Relaxed structures: amorphous Mg0.8Nd0.2O1.1 on 4H-SiC

The learned potential PET-MAD made the insulator by melting and quenching. DFT then relaxed each cell, the stacks only partly.

A periodic stack with two interfaces, and hydrogen caps where the channel is cut (C120H24Mg40Nd10O67Si120), relaxed in r2SCAN:
381
Lattice="9.2284 5.328 0 -9.2284 5.328 0 0 0 45.2183" pbc="T T T"
Si -1.529 2.703 0.007
Si 1.554 7.984 0.015
Si -6.129 5.346 0.365
C -3.071 1.78 0.596
C -0.003 1.787 0.638
C 3.1 1.803 0.613
C -4.58 4.443 0.576
C 1.542 4.443 0.614
C 4.635 4.424 0.62
C -7.682 4.454 0.632
C -1.512 4.468 0.61
C -3.05 7.105 0.565
C 0.004 7.143 0.622
C 3.078 7.085 0.632
C -1.521 9.776 0.606
Si -0.008 1.781 2.511
Si 3.083 1.789 2.542
Si -4.599 4.438 2.532
Si 1.532 4.442 2.495
Si 4.622 4.436 2.498
Si 7.689 4.44 2.494
Si -1.529 4.451 2.491
Si -3.063 7.106 2.47
Si -0.003 7.106 2.496
Si 3.076 7.09 2.507
Si 6.152 7.097 2.494
Si 1.532 9.767 2.554
C -1.538 0.888 3.142
C 1.538 0.888 3.142
C -6.152 3.552 3.142
C -3.076 3.552 3.142
C 0 3.552 3.142
C 3.076 3.552 3.142
C 6.152 3.552 3.142
C -4.614 6.216 3.142
C -1.538 6.216 3.142
C 1.538 6.216 3.142
C 4.614 6.216 3.142
C 0 8.88 3.142
Si -1.538 0.888 5.036
Si 1.538 0.888 5.036
Si -6.152 3.552 5.036
Si -3.076 3.552 5.036
Si 0 3.552 5.036
Si 3.076 3.552 5.036
Si 6.152 3.552 5.036
Si -4.614 6.216 5.036
Si -1.538 6.216 5.036
Si 1.538 6.216 5.036
Si 4.614 6.216 5.036
Si 0 8.88 5.036
C -3.076 1.776 5.666
C 0 1.776 5.666
C 3.076 1.776 5.666
C -7.69 4.44 5.666
C -4.614 4.44 5.666
C -1.538 4.44 5.666
C 1.538 4.44 5.666
C 4.614 4.44 5.666
C 7.69 4.44 5.666
C -3.076 7.104 5.666
C 0 7.104 5.666
C 3.076 7.104 5.666
Si -3.076 1.776 7.554
Si 0 1.776 7.554
Si 3.076 1.776 7.554
Si -7.69 4.44 7.554
Si -4.614 4.44 7.554
Si -1.538 4.44 7.554
Si 1.538 4.44 7.554
Si 4.614 4.44 7.554
Si 7.69 4.44 7.554
Si -3.076 7.104 7.554
Si 0 7.104 7.554
Si 3.076 7.104 7.554
C 0 0 8.178
C -4.614 2.664 8.178
C -1.538 2.664 8.178
C 1.538 2.664 8.178
C 4.614 2.664 8.178
C -6.152 5.328 8.178
C -3.076 5.328 8.178
C 0 5.328 8.178
C 3.076 5.328 8.178
C 6.152 5.328 8.178
C -1.538 7.992 8.178
C 1.538 7.992 8.178
Si 0 0 10.071
Si -4.614 2.664 10.071
Si -1.538 2.664 10.071
Si 1.538 2.664 10.071
Si 4.614 2.664 10.071
Si -6.152 5.328 10.071
Si -3.076 5.328 10.071
Si 0 5.328 10.071
Si 3.076 5.328 10.071
Si 6.152 5.328 10.071
Si -1.538 7.992 10.071
Si 1.538 7.992 10.071
C -3.076 1.776 10.702
C 0 1.776 10.702
C 3.076 1.776 10.702
C -7.69 4.44 10.702
C -4.614 4.44 10.702
C -1.538 4.44 10.702
C 1.538 4.44 10.702
C 4.614 4.44 10.702
C 7.69 4.44 10.702
C -3.076 7.104 10.702
C 0 7.104 10.702
C 3.076 7.104 10.702
H -3.076 1.776 11.772
H 0 1.776 11.772
H 3.076 1.776 11.772
H -7.69 4.44 11.772
H -4.614 4.44 11.772
H -1.538 4.44 11.772
H 1.538 4.44 11.772
H 4.614 4.44 11.772
H 7.69 4.44 11.772
H -3.076 7.104 11.772
H 0 7.104 11.772
H 3.076 7.104 11.772
H -3.076 1.776 15.632
H 0 1.776 15.632
H 3.076 1.776 15.632
H -7.69 4.44 15.632
H -4.614 4.44 15.632
H -1.538 4.44 15.632
H 1.538 4.44 15.632
H 4.614 4.44 15.632
H 7.69 4.44 15.632
H -3.076 7.104 15.632
H 0 7.104 15.632
H 3.076 7.104 15.632
C -3.076 1.776 16.702
C 0 1.776 16.702
C 3.076 1.776 16.702
C -7.69 4.44 16.702
C -4.614 4.44 16.702
C -1.538 4.44 16.702
C 1.538 4.44 16.702
C 4.614 4.44 16.702
C 7.69 4.44 16.702
C -3.076 7.104 16.702
C 0 7.104 16.702
C 3.076 7.104 16.702
Si 0 0 17.333
Si -4.614 2.664 17.333
Si -1.538 2.664 17.333
Si 1.538 2.664 17.333
Si 4.614 2.664 17.333
Si -6.152 5.328 17.333
Si -3.076 5.328 17.333
Si 0 5.328 17.333
Si 3.076 5.328 17.333
Si 6.152 5.328 17.333
Si -1.538 7.992 17.333
Si 1.538 7.992 17.333
C 0 0 19.227
C -4.614 2.664 19.227
C -1.538 2.664 19.227
C 1.538 2.664 19.227
C 4.614 2.664 19.227
C -6.152 5.328 19.227
C -3.076 5.328 19.227
C 0 5.328 19.227
C 3.076 5.328 19.227
C 6.152 5.328 19.227
C -1.538 7.992 19.227
C 1.538 7.992 19.227
Si -3.076 1.776 19.85
Si 0 1.776 19.85
Si 3.076 1.776 19.85
Si -7.69 4.44 19.85
Si -4.614 4.44 19.85
Si -1.538 4.44 19.85
Si 1.538 4.44 19.85
Si 4.614 4.44 19.85
Si 7.69 4.44 19.85
Si -3.076 7.104 19.85
Si 0 7.104 19.85
Si 3.076 7.104 19.85
C -3.076 1.776 21.738
C 0 1.776 21.738
C 3.076 1.776 21.738
C -7.69 4.44 21.738
C -4.614 4.44 21.738
C -1.538 4.44 21.738
C 1.538 4.44 21.738
C 4.614 4.44 21.738
C 7.69 4.44 21.738
C -3.076 7.104 21.738
C 0 7.104 21.738
C 3.076 7.104 21.738
Si -1.538 0.888 22.369
Si 1.538 0.888 22.369
Si -6.152 3.552 22.369
Si -3.076 3.552 22.369
Si 0 3.552 22.369
Si 3.076 3.552 22.369
Si 6.152 3.552 22.369
Si -4.614 6.216 22.369
Si -1.538 6.216 22.369
Si 1.538 6.216 22.369
Si 4.614 6.216 22.369
Si 0 8.88 22.369
C -1.538 0.888 24.262
C 1.538 0.888 24.262
C -6.152 3.552 24.262
C -3.076 3.552 24.262
C 0 3.552 24.262
C 3.076 3.552 24.262
C 6.152 3.552 24.262
C -4.614 6.216 24.262
C -1.538 6.216 24.262
C 1.538 6.216 24.262
C 4.614 6.216 24.262
C 0 8.88 24.262
Si -3.071 1.773 24.927
Si -0.005 1.77 24.911
Si -7.69 4.44 24.912
Si -4.617 4.425 24.916
Si -1.542 4.428 24.908
Si 1.522 4.435 24.875
Si 4.618 4.449 24.85
Si 7.688 4.444 24.931
Si -6.162 7.093 24.856
Si -3.066 7.1 24.866
Si 0 7.114 24.906
Si 3.07 7.106 24.901
C 1.497 4.411 26.731
C -0.001 1.744 26.79
C -7.696 4.445 26.788
C -4.628 4.413 26.816
C -1.552 4.421 26.789
C 4.606 4.446 26.76
C 7.656 4.441 26.844
C -6.162 7.079 26.786
C -3.071 7.091 26.82
C -0.018 7.122 26.788
C 3.062 7.087 26.783
C 6.152 7.091 26.825
Si 4.6 2.663 27.034
Si 3.014 5.293 27.332
Si 1.513 2.642 27.402
Si -3.086 5.279 27.43
Si -0.021 5.336 27.373
Si 1.533 8.001 27.435
Si -1.513 2.635 27.486
Si -6.165 5.295 27.471
Si 6.123 5.339 27.518
Si -1.533 8.012 27.481
Si 4.606 7.95 27.451
Si -0.012 10.636 27.476
O 2.957 5.13 28.925
O 1.58 2.628 29.021
O 0.009 5.376 28.993
O 1.547 8.111 29.049
O -1.424 2.577 29.093
O -6.12 5.337 29.104
O 5.873 5.323 29.141
O -3.057 5.359 29.061
O 4.554 7.869 29.096
O -1.538 7.975 29.145
O -0.034 10.53 29.098
Mg 1.434 4.384 29.797
Mg -1.43 6.111 30.037
Mg 4.056 6.086 30.075
Mg -4.572 5.835 30.229
Mg 0.113 8.796 30.152
Mg 3.06 8.782 30.216
Nd 0.7 1.354 30.82
Nd -2.885 3.028 30.808
Nd 6.232 3.918 31.053
O 2.815 7.135 31.266
O -4.813 4.329 31.357
O -3.722 7.162 31.413
O -1.729 4.791 31.476
O 1.177 4.283 31.679
O 4.315 4.849 31.675
O -0.564 7.263 31.788
O 0.553 9.912 31.789
Mg 1.244 6.294 32.041
O -0.977 2.056 32.27
O 2.394 1.713 32.523
Mg -2.25 6.246 32.576
Mg -0.464 3.917 32.665
Mg 2.834 3.869 32.806
Mg 3.82 6.473 32.792
O -3.84 2.219 32.961
Mg -4.935 6.893 33.032
Mg -0.401 8.802 33.082
O 6.995 4.156 33.188
Mg -4.649 3.991 33.281
O -3.663 5.622 33.742
O 2.301 5.702 33.672
Nd -7.75 5.674 34.249
Nd 7.03 6.58 34.199
O 4.073 3.068 34.293
O -6.225 4.01 34.349
O -0.739 4.8 34.427
Mg 5.953 3.445 34.778
O 0.23 9.027 34.931
Mg 1.07 5.324 35.036
Mg -2.586 5.285 35.282
O -0.388 1.455 35.708
O 6.23 5.117 35.733
O -2.714 3.338 35.837
O -2.523 7.21 35.874
Mg 3.209 2.767 36.065
Mg -0.744 3.441 36.112
O 1.389 3.688 36.189
Mg -0.701 7.809 36.23
O -6.693 6.132 36.327
Nd 2.278 8.511 36.298
O 0.868 6.635 36.485
Mg 4.817 5.371 37.019
O 3.893 7.16 37.132
Mg 0.98 1.651 37.203
Mg 7.666 5.393 37.239
Mg -3.473 2.599 37.46
O 4.422 3.503 37.491
Mg 0.978 5.008 37.647
Mg -3.038 7.848 37.765
O -1.25 8.8 37.837
O -0.776 4.278 38.036
O 6.108 6.096 38.258
O -0.164 0.696 38.509
O 2.061 2.293 38.777
O 2.099 9.153 38.836
Nd -5.81 5.791 38.974
O 2.181 5.256 39.123
O -3.54 6.416 39.061
Mg 3.347 3.683 39.161
Mg -2.224 4.875 39.246
Mg 0.01 9.474 39.202
O -3.523 3.303 39.303
Nd 3.33 7.237 39.503
Mg 0.363 2.044 39.843
Mg 6.355 6.804 39.988
Mg 0.725 5.32 40.521
O 4.001 3.236 40.982
O -1.307 5.808 41.011
O -0.231 9.048 41.131
O 1.358 1.108 41.248
O -5.334 5.256 41.181
O 1.698 6.99 41.219
O 0.368 3.538 41.275
O 4.687 6.382 41.301
O -1.643 1.155 41.425
Nd -3.654 6.643 41.655
Mg 2.275 2.764 41.857
Nd -7.394 4.427 41.929
Mg -0.1 7.269 42.281
Mg 4.576 4.506 42.418
Mg 7.836 4.645 42.42
Mg -0.067 1.818 42.517
Mg -1.165 4.477 42.502
Mg 3.054 6.895 42.651
Mg 6.089 7.082 42.655
O 4.648 2.683 43.51
O -2.936 5.282 43.483
O 6.172 5.268 43.54
O -1.497 8.127 43.476
O 0.066 0.043 43.579
O 1.504 2.539 43.616
O -1.547 2.748 43.575
O 3.151 5.225 43.58
O 0.03 5.557 43.565
O 4.545 7.92 43.576
O 1.615 8.054 43.614
Si -3.015 5.344 45.103
Si -4.567 7.995 45.133
Si -1.521 8.016 45.112
Si 0.002 0.03 45.212
Si 1.524 2.671 45.204
Si 3.09 5.285 45.204
Si 6.163 5.308 45.2
Si 0.034 5.386 45.17
Si 4.596 7.97 45.193

A periodic stack with two interfaces, and hydrogen caps where the channel is cut (C120H24Mg40Nd10O67Si120), relaxed in r2SCAN:
381
Lattice="9.2284 5.328 0 -9.2284 5.328 0 0 0 45.1587" pbc="T T T"
Si -1.483 2.639 0.038
Si 4.659 2.698 0.038
Si -9.196 5.32 0.017
Si 3.051 5.301 -0.001
Si 4.592 7.951 0.025
Si -3.073 5.309 0.092
C -3.059 1.779 0.61
C 0.035 1.761 0.639
C -4.628 4.41 0.619
C -1.516 4.418 0.642
C 1.524 4.423 0.62
C 4.625 4.471 0.631
C -6.117 7.097 0.595
C 0.002 7.088 0.565
C 3.053 7.091 0.605
C -1.534 9.749 0.595
C 1.568 9.749 0.581
C -3.072 7.089 0.665
Si -3.073 1.776 2.513
Si 0.007 1.775 2.521
Si -4.624 4.433 2.513
Si -1.527 4.434 2.522
Si 1.533 4.436 2.505
Si 4.617 4.448 2.512
Si -6.146 7.099 2.498
Si -3.074 7.104 2.533
Si 0.003 7.1 2.488
Si 3.068 7.105 2.506
Si -1.541 9.761 2.498
Si 1.548 9.761 2.491
C -1.538 0.888 3.142
C 1.538 0.888 3.142
C -6.152 3.552 3.142
C -3.076 3.552 3.142
C 0 3.552 3.142
C 3.076 3.552 3.142
C 6.152 3.552 3.142
C -4.614 6.216 3.142
C -1.538 6.216 3.142
C 1.538 6.216 3.142
C 4.614 6.216 3.142
C 0 8.88 3.142
Si -1.538 0.888 5.036
Si 1.538 0.888 5.036
Si -6.152 3.552 5.036
Si -3.076 3.552 5.036
Si 0 3.552 5.036
Si 3.076 3.552 5.036
Si 6.152 3.552 5.036
Si -4.614 6.216 5.036
Si -1.538 6.216 5.036
Si 1.538 6.216 5.036
Si 4.614 6.216 5.036
Si 0 8.88 5.036
C -3.076 1.776 5.666
C 0 1.776 5.666
C 3.076 1.776 5.666
C -7.69 4.44 5.666
C -4.614 4.44 5.666
C -1.538 4.44 5.666
C 1.538 4.44 5.666
C 4.614 4.44 5.666
C 7.69 4.44 5.666
C -3.076 7.104 5.666
C 0 7.104 5.666
C 3.076 7.104 5.666
Si -3.076 1.776 7.554
Si 0 1.776 7.554
Si 3.076 1.776 7.554
Si -7.69 4.44 7.554
Si -4.614 4.44 7.554
Si -1.538 4.44 7.554
Si 1.538 4.44 7.554
Si 4.614 4.44 7.554
Si 7.69 4.44 7.554
Si -3.076 7.104 7.554
Si 0 7.104 7.554
Si 3.076 7.104 7.554
C 0 0 8.178
C -4.614 2.664 8.178
C -1.538 2.664 8.178
C 1.538 2.664 8.178
C 4.614 2.664 8.178
C -6.152 5.328 8.178
C -3.076 5.328 8.178
C 0 5.328 8.178
C 3.076 5.328 8.178
C 6.152 5.328 8.178
C -1.538 7.992 8.178
C 1.538 7.992 8.178
Si 0 0 10.071
Si -4.614 2.664 10.071
Si -1.538 2.664 10.071
Si 1.538 2.664 10.071
Si 4.614 2.664 10.071
Si -6.152 5.328 10.071
Si -3.076 5.328 10.071
Si 0 5.328 10.071
Si 3.076 5.328 10.071
Si 6.152 5.328 10.071
Si -1.538 7.992 10.071
Si 1.538 7.992 10.071
C -3.076 1.776 10.702
C 0 1.776 10.702
C 3.076 1.776 10.702
C -7.69 4.44 10.702
C -4.614 4.44 10.702
C -1.538 4.44 10.702
C 1.538 4.44 10.702
C 4.614 4.44 10.702
C 7.69 4.44 10.702
C -3.076 7.104 10.702
C 0 7.104 10.702
C 3.076 7.104 10.702
H -3.076 1.776 11.772
H 0 1.776 11.772
H 3.076 1.776 11.772
H -7.69 4.44 11.772
H -4.614 4.44 11.772
H -1.538 4.44 11.772
H 1.538 4.44 11.772
H 4.614 4.44 11.772
H 7.69 4.44 11.772
H -3.076 7.104 11.772
H 0 7.104 11.772
H 3.076 7.104 11.772
H -3.076 1.776 15.632
H 0 1.776 15.632
H 3.076 1.776 15.632
H -7.69 4.44 15.632
H -4.614 4.44 15.632
H -1.538 4.44 15.632
H 1.538 4.44 15.632
H 4.614 4.44 15.632
H 7.69 4.44 15.632
H -3.076 7.104 15.632
H 0 7.104 15.632
H 3.076 7.104 15.632
C -3.076 1.776 16.702
C 0 1.776 16.702
C 3.076 1.776 16.702
C -7.69 4.44 16.702
C -4.614 4.44 16.702
C -1.538 4.44 16.702
C 1.538 4.44 16.702
C 4.614 4.44 16.702
C 7.69 4.44 16.702
C -3.076 7.104 16.702
C 0 7.104 16.702
C 3.076 7.104 16.702
Si 0 0 17.333
Si -4.614 2.664 17.333
Si -1.538 2.664 17.333
Si 1.538 2.664 17.333
Si 4.614 2.664 17.333
Si -6.152 5.328 17.333
Si -3.076 5.328 17.333
Si 0 5.328 17.333
Si 3.076 5.328 17.333
Si 6.152 5.328 17.333
Si -1.538 7.992 17.333
Si 1.538 7.992 17.333
C 0 0 19.227
C -4.614 2.664 19.227
C -1.538 2.664 19.227
C 1.538 2.664 19.227
C 4.614 2.664 19.227
C -6.152 5.328 19.227
C -3.076 5.328 19.227
C 0 5.328 19.227
C 3.076 5.328 19.227
C 6.152 5.328 19.227
C -1.538 7.992 19.227
C 1.538 7.992 19.227
Si -3.076 1.776 19.85
Si 0 1.776 19.85
Si 3.076 1.776 19.85
Si -7.69 4.44 19.85
Si -4.614 4.44 19.85
Si -1.538 4.44 19.85
Si 1.538 4.44 19.85
Si 4.614 4.44 19.85
Si 7.69 4.44 19.85
Si -3.076 7.104 19.85
Si 0 7.104 19.85
Si 3.076 7.104 19.85
C -3.076 1.776 21.738
C 0 1.776 21.738
C 3.076 1.776 21.738
C -7.69 4.44 21.738
C -4.614 4.44 21.738
C -1.538 4.44 21.738
C 1.538 4.44 21.738
C 4.614 4.44 21.738
C 7.69 4.44 21.738
C -3.076 7.104 21.738
C 0 7.104 21.738
C 3.076 7.104 21.738
Si -1.538 0.888 22.369
Si 1.538 0.888 22.369
Si -6.152 3.552 22.369
Si -3.076 3.552 22.369
Si 0 3.552 22.369
Si 3.076 3.552 22.369
Si 6.152 3.552 22.369
Si -4.614 6.216 22.369
Si -1.538 6.216 22.369
Si 1.538 6.216 22.369
Si 4.614 6.216 22.369
Si 0 8.88 22.369
C -1.538 0.888 24.262
C 1.538 0.888 24.262
C -6.152 3.552 24.262
C -3.076 3.552 24.262
C 0 3.552 24.262
C 3.076 3.552 24.262
C 6.152 3.552 24.262
C -4.614 6.216 24.262
C -1.538 6.216 24.262
C 1.538 6.216 24.262
C 4.614 6.216 24.262
C 0 8.88 24.262
Si -3.08 1.782 24.886
Si 0.005 1.781 24.908
Si 3.075 1.778 24.888
Si -7.693 4.441 24.882
Si -4.618 4.442 24.887
Si -1.531 4.446 24.899
Si 1.535 4.439 24.903
Si 4.613 4.445 24.898
Si 7.686 4.446 24.901
Si -3.077 7.106 24.88
Si 0.001 7.098 24.907
Si 3.075 7.111 24.902
C -7.699 4.463 26.749
C -3.092 1.811 26.767
C 0.009 1.803 26.843
C 3.08 1.793 26.77
C 1.529 4.45 26.803
C -4.624 4.464 26.767
C -1.524 4.465 26.8
C 4.6 4.471 26.794
C 7.672 4.475 26.801
C -3.079 7.124 26.754
C -0.001 7.106 26.809
C 3.064 7.139 26.813
Si -4.62 2.711 27.408
Si -1.567 2.693 27.379
Si 1.59 2.682 27.443
Si 4.615 2.681 27.379
Si -9.221 5.328 27.399
Si -6.164 5.35 27.405
Si -3.084 5.35 27.364
Si 3.048 5.356 27.399
Si 6.12 5.379 27.443
Si -1.545 8.012 27.385
Si 1.509 8.042 27.411
Si 0.013 5.34 27.508
O -6.263 5.331 29.014
O -3.08 5.359 28.991
O -4.588 8.002 29.012
O -1.583 7.996 29.003
O -1.627 2.715 29.059
O 1.698 2.701 29.146
O -4.61 2.777 29.089
O 2.993 5.369 29.055
O 6.052 5.58 29.07
O 1.439 8.139 29.056
O 0.012 10.634 29.062
O 0.129 5.246 29.177
Mg -3.071 7.087 29.808
Mg 0.006 3.396 29.948
Mg 3.448 3.73 30.043
Mg -3.095 3.757 30
Mg 7.721 6.173 29.995
Mg -6.243 3.664 30.118
Mg 4.398 6.283 30.064
Mg -7.713 6.179 30.198
Mg -0.399 8.925 30.188
Mg 1.333 6.615 30.287
O -0.11 1.899 31.19
O 3.047 7.293 31.218
O 7.663 4.74 31.387
O 4.345 4.792 31.516
O -6.786 5.005 31.554
O 0.154 7.653 31.586
O -3.2 7.249 31.679
O -3.152 4.083 31.878
Mg 6.008 3.911 32.111
Mg -1.009 0.788 32.661
Mg -1.483 7.347 32.7
Nd -4.75 5.688 32.758
Nd 4.102 6.674 33.211
Nd 1.417 8.937 33.239
O 6.557 6.755 33.584
O 0.541 0.445 33.714
O -5.551 3.659 33.819
Nd -2.194 3.697 33.928
Mg 1.5 2.126 33.973
O 3.466 2.149 33.985
O -2.677 8.616 33.962
O -0.707 6.526 34.243
O 0.178 3.553 34.353
Mg 0.777 5.39 34.431
O 2.109 6.824 34.392
O -3.34 5.537 34.742
Mg 4.813 3.476 34.852
O 4.467 5.364 35.312
Mg -2.26 7.14 35.318
Mg 0.322 0.369 35.623
Mg 6.204 6.363 35.561
Mg -5.582 3.233 35.764
O -3.505 2.957 35.889
Mg -5.79 6.633 35.868
O 0.81 9.216 35.856
O 1.579 1.78 36.034
Mg 0.875 7.323 36.057
Mg 0.643 3.368 36.42
O -4.18 7.636 36.449
O 1.081 5.275 36.498
O 7.818 5.84 36.53
Mg -3.666 4.839 36.569
Mg 3.068 5.664 36.714
O -5.602 4.942 36.775
O -1.01 7.324 36.963
Mg -0.998 9.282 37.126
O 2.642 7.575 37.236
Mg -7.102 4.194 37.892
O -0.107 3.254 38.252
O -2.881 5.313 38.375
Nd -0.545 5.659 38.398
O 3.65 5.261 38.555
O 0.254 9.949 38.624
O 6.705 3.987 38.676
Nd -4.106 7.56 38.733
Nd -1.191 1.268 38.767
Mg 3.525 7.219 39.023
O 5.792 7.166 39.174
Mg -3.746 3.817 39.379
Mg 5.421 5.262 39.409
O -5.779 3.835 39.505
Mg 1.048 2.92 39.833
Mg -0.912 8.85 39.784
O 2.979 2.564 39.854
Mg 3.007 4.698 40.293
O -0.486 7 40.282
O -0.291 2.017 40.965
O 1.192 4.479 41.026
O 4.773 4.616 41.144
O 3.041 6.759 41.101
O -3.608 7.334 41.089
O -3.492 4.151 41.246
O -1.346 9.766 41.394
Nd -5.921 3.616 41.756
Nd -2.015 6.046 41.793
Nd 3.421 2.026 42.103
Mg -1.167 0.844 42.34
Mg 6.153 3.709 42.253
Mg 1.537 6.034 42.331
Mg 0.205 3.405 42.437
Mg 4.453 5.98 42.497
Mg -0.168 8.923 42.706
Mg -3.04 3.43 42.911
O -0.032 5.25 43.43
O -6.072 5.348 43.413
O 1.464 7.964 43.372
O -1.413 2.61 43.508
O 1.618 2.642 43.513
O 2.971 5.342 43.54
O 6.198 5.44 43.458
O 4.603 7.848 43.496
O -1.623 7.899 43.476
O 4.816 2.852 43.59
O -3.047 5.207 43.647
O -9.168 5.302 43.558
Si 1.575 2.65 45.146
Si -6.129 5.327 45.076
Si -0.007 5.301 45.102
Si 6.172 5.339 45.119
Si -1.567 7.95 45.141
Si 1.534 7.978 45.077
